Relaxed point defects in ErRe2 (P63/mmc)

Each is one defect in a periodic cell, named by the atoms that it adds and removes. Nearby atoms may have rearranged, and its site needn't be the most stable one. Unless it was free, the lattice is the bulk crystal's, which may come from another functional.

One interstitial H atom (Er4HRe8), relaxed in r2SCAN with the lattice free:
13
Lattice="-2.6482 -4.667 0 -8.014 -4.6269 0 0 0 -8.8076" pbc="T T T"
Er -2.596 -1.501 -8.305
Re -8.007 -6.146 -6.608
Re -3.959 -3.904 -6.608
Re -6.545 -3.78 -6.608
H -3.703 -2.14 -6.608
Er -2.596 -1.501 -4.911
Re -7.944 -4.588 -4.342
Er -5.286 -3.054 -3.856
Re -6.569 -5.4 -2.204
Re -2.594 -3.032 -2.204
Re -1.327 -0.768 -2.204
Er -5.286 -3.054 -0.552
Re -7.944 -4.588 -0.066
